Relaxed surfaces of SSe8 (C2)

Miller indices refer to the conventional cell with roughly a = 7.7 Å, b = 4.5 Å, c = 14.8 Å, beta = 90.2°. A slab's termination, or an adsorbate's site, needn't be the most stable one. Unless it was free, the lattice is the bulk crystal's, which may come from another functional.

A (110) slab (3 S and 24 Se atoms), relaxed in r2SCAN with the first 9 atoms held:
27
Lattice="4.4972 0 0 -0.0481 14.766 0 0 0 23.4816" pbc="T T F"
Se 2.664 4.885 10.899
Se 2.63 9.869 10.888
S 2.561 14.76 10.998
Se 1.197 3.222 11.746
Se 1.166 8.204 11.732
Se 1.149 13.2 11.722
Se 2.655 1.549 12.589
Se 2.63 6.546 12.593
Se 2.594 11.527 12.587
S 0.339 0.022 7.023
Se 0.391 4.916 6.984
Se 0.356 9.897 6.969
Se 3.466 3.231 7.825
Se 3.43 8.218 7.809
Se 3.415 13.217 7.758
Se 0.436 1.551 8.633
Se 0.406 6.563 8.675
Se 0.364 11.556 8.651
Se 0.386 4.859 14.805
Se 0.369 9.856 14.813
S 0.285 14.738 14.961
Se 3.417 3.212 15.69
Se 3.412 8.184 15.672
Se 3.384 13.169 15.705
Se 0.352 1.533 16.532
Se 0.352 6.51 16.495
Se 0.308 11.48 16.531

A (100) slab (3 S and 24 Se atoms), relaxed in r2SCAN:
27
Lattice="4.5736 0 0 0 14.7661 0 0 0 23.3497" pbc="T T F"
Se 4.087 3.19 6.994
Se 4.115 8.168 6.966
Se 4.119 13.157 6.959
Se 0.966 4.86 7.801
Se 0.979 9.845 7.781
S 0.852 14.736 7.777
Se 4.08 11.5 8.647
Se 4.083 1.52 8.661
Se 4.074 6.523 8.661
Se 1.785 3.186 10.848
Se 1.788 8.172 10.83
Se 1.802 13.168 10.822
Se 3.265 4.847 11.681
Se 3.265 9.831 11.668
S 3.148 14.722 11.675
Se 1.802 1.51 12.528
Se 1.788 6.507 12.52
Se 1.785 11.492 12.501
Se 4.08 3.178 14.702
Se 4.074 8.155 14.688
Se 4.083 13.158 14.689
Se 0.966 9.818 15.549
Se 0.979 4.833 15.568
S 0.852 14.709 15.573
Se 4.119 1.521 16.39
Se 4.115 6.51 16.383
Se 4.087 11.488 16.356

A (11-1) slab (6 S and 48 Se atoms), relaxed in r2SCAN with the first 24 atoms held:
54
Lattice="8.9943 0 0 2.1233 15.2748 0 0 0 25.3556" pbc="T T F"
Se 0.484 1.723 10.792
Se 4.981 1.723 10.792
Se 2.63 10.331 10.81
Se 7.127 10.331 10.81
Se 5.646 13.765 10.757
Se 10.143 13.765 10.757
Se 2.594 12.371 12.024
Se 7.091 12.371 12.024
Se 2.664 5.518 12.106
Se 7.161 5.518 12.106
Se 5.663 8.94 12.055
Se 10.16 8.94 12.055
Se 2.63 7.56 13.315
Se 7.127 7.56 13.315
Se 1.197 4.13 13.353
Se 5.694 4.13 13.353
S 2.61 0.818 13.463
S 7.107 0.818 13.463
Se 2.655 2.731 14.599
Se 7.152 2.731 14.599
Se 4.802 11.339 14.617
Se 9.299 11.339 14.617
Se 3.32 14.773 14.564
Se 7.818 14.773 14.564
Se 4.552 9.21 6.713
Se 6.847 12.103 6.872
Se 9.266 9.349 7.042
Se 4.914 11.293 7.846
Se 8.781 11.403 8.042
Se 7.86 7.865 8.229
Se 4.906 4.497 8.276
Se 3.435 7.913 8.287
Se 9.434 4.547 8.352
Se 4.967 6.526 9.474
Se 3.501 3.11 9.564
Se 8.005 3.11 9.555
Se 9.336 6.575 9.556
S 2.526 15.097 9.64
S 7.019 15.095 9.635
Se 4.73 13.366 15.831
Se 9.22 13.366 15.84
Se 9.265 6.511 15.903
Se 4.9 6.571 15.947
Se 3.329 9.96 15.868
Se 7.849 9.958 15.888
Se 3.408 5.137 17.128
Se 9.304 8.549 17.091
Se 7.764 5.239 17.215
Se 4.752 8.592 17.154
S 8.622 1.822 17.546
S 5.004 1.931 17.615
Se 9.141 3.752 18.449
Se 6.777 1.136 18.592
Se 4.556 3.871 18.7

A (201) slab (6 S and 48 Se atoms), relaxed in r2SCAN with the first 24 atoms held:
54
Lattice="9.1472 0 0 2.2868 15.2796 0 0 0 25.1265" pbc="T T F"
Se 1.791 2.341 10.711
Se 6.365 2.341 10.711
Se 4.078 10.947 10.673
Se 8.652 10.947 10.673
S 5.435 14.284 10.692
S 10.009 14.284 10.692
Se 1.804 0.293 11.911
Se 6.378 0.293 11.911
Se 3.27 3.733 11.942
Se 7.844 3.733 11.942
Se 1.796 7.165 11.954
Se 6.369 7.165 11.954
Se 1.796 5.128 13.172
Se 6.369 5.128 13.172
Se 3.27 8.56 13.185
Se 7.844 8.56 13.185
Se 1.804 12 13.216
Se 6.378 12 13.216
Se 1.791 9.952 14.415
Se 6.365 9.952 14.415
S 3.148 13.288 14.434
S 7.722 13.288 14.434
Se 4.078 1.346 14.453
Se 8.652 1.346 14.453
Se 4.423 3.439 6.64
S 2.125 0.659 6.857
Se 8.885 3.304 6.959
Se 3.973 1.369 7.769
Se 0.266 1.255 7.942
Se 5.538 4.733 8.215
Se 1.102 4.814 8.162
Se 8.684 8.133 8.238
Se 4.153 8.187 8.161
Se 8.737 6.106 9.447
Se 4.028 6.165 9.372
Se 5.566 9.57 9.436
Se 10.126 9.569 9.42
Se 4.15 12.98 9.455
Se 8.708 12.982 9.468
Se 0.976 2.726 15.706
Se 5.569 2.722 15.691
Se 8.735 6.189 15.68
Se 6.423 14.59 15.659
Se 11.01 14.592 15.671
Se 4.03 6.128 15.752
Se 8.681 4.162 16.889
Se 5.54 7.56 16.911
Se 4.154 4.107 16.964
Se 10.249 7.479 16.966
Se 9.416 11.039 17.186
Se 3.976 10.924 17.354
Se 8.888 8.99 18.17
S 2.13 11.634 18.269
Se 4.424 8.852 18.486
